Relaxed crystal structures

Ca3Fe4V6O24 (P-1), relaxed in r2SCAN+U:
{"group": "P-1", "cell": {"a": 6.767, "b": 8.536, "c": 9.958, "alpha": 106.29, "beta": 105.98, "gamma": 104.7}, "sites": [["Ca", "1a", 0, 0, 0], ["Ca", "2i", 0.2995, 0.8146, 0.2971], ["Fe", "2i", 0.0461, 0.7062, 0.5256], ["Fe", "2i", 0.3744, 0.4568, 0.1029], ["V", "2i", 0.1142, 0.5948, 0.8349], ["V", "2i", 0.205, 0.159, 0.7583], ["V", "2i", 0.3938, 0.249, 0.3659], ["O", "2i", 0.0073, 0.2101, 0.6449], ["O", "2i", 0.0752, 0.552, 0.6445], ["O", "2i", 0.1248, 0.5196, 0.1506], ["O", "2i", 0.1649, 0.8014, 0.9231], ["O", "2i", 0.1762, 0.9485, 0.6831], ["O", "2i", 0.2029, 0.2169, 0.9397], ["O", "2i", 0.2436, 0.3134, 0.4662], ["O", "2i", 0.2378, 0.0411, 0.2421], ["O", "2i", 0.3348, 0.5397, 0.9254], ["O", "2i", 0.3622, 0.7573, 0.5191], ["O", "2i", 0.4309, 0.3676, 0.2577], ["O", "2i", 0.4535, 0.2839, 0.7687]]}

Ca2Fe2O5 (Pnma), relaxed in r2SCAN+U:
{"group": "Pnma", "cell": {"a": 5.449, "b": 14.689, "c": 5.593}, "sites": [["Ca", "8d", 0.4717, 0.1084, 0.0214], ["Fe", "4a", 0, 0, 0], ["Fe", "4c", 0.946, 0.25, 0.9362], ["O", "8d", 0.2716, 0.9821, 0.2285], ["O", "8d", 0.0299, 0.1406, 0.0771], ["O", "4c", 0.5998, 0.25, 0.8723]]}

Fe2O3 (R-3c), relaxed in r2SCANh:
{"group": "R-3c", "cell": {"a": 5.014, "c": 13.726}, "sites": [["Fe", "12c", 0, 0, 0.3555], ["O", "18e", 0.3065, 0, 0.25]]}

CaFeVO5 (C2/c), relaxed in r2SCAN+U:
{"group": "C2/c", "cell": {"a": 6.791, "b": 8.986, "c": 6.987, "beta": 112.26}, "sites": [["Ca", "4e", 0, 0.179, 0.25], ["Fe", "4b", 0.5, 0, 0.5], ["V", "4e", 0, 0.1754, 0.75], ["O", "4e", 0.5, 0.0709, 0.75], ["O", "8f", 0.1787, 0.0592, 0.9209], ["O", "8f", 0.387, 0.2149, 0.3833]]}

FeVO4 (P-421m), relaxed in r2SCAN+U:
{"group": "P-42_1m", "cell": {"a": 4.522, "c": 5.864}, "sites": [["Fe", "2c", 0, 0.5, 0.1368], ["V", "2c", 0, 0.5, 0.6392], ["O", "4e", 0.3077, 0.8077, 0.1391], ["O", "4e", 0.2947, 0.7947, 0.6085]]}

FeO (P21/c), relaxed in r2SCAN+U:
{"group": "P2_1/c", "cell": {"a": 3.161, "b": 5.603, "c": 6.103, "beta": 111.14}, "sites": [["Fe", "4e", 0.1376, 0.1948, 0.184], ["O", "4e", 0.2655, 0.6634, 0.6612]]}

FeVO3 (R32), relaxed in HSE06:
{"group": "R32", "cell": {"a": 5.027, "c": 13.821}, "sites": [["Fe", "6c", 0, 0, 0.1028], ["V", "6c", 0, 0, 0.3972], ["O", "9d", 0.3096, 0, 0], ["O", "9e", 0.6961, 0, 0.5]]}
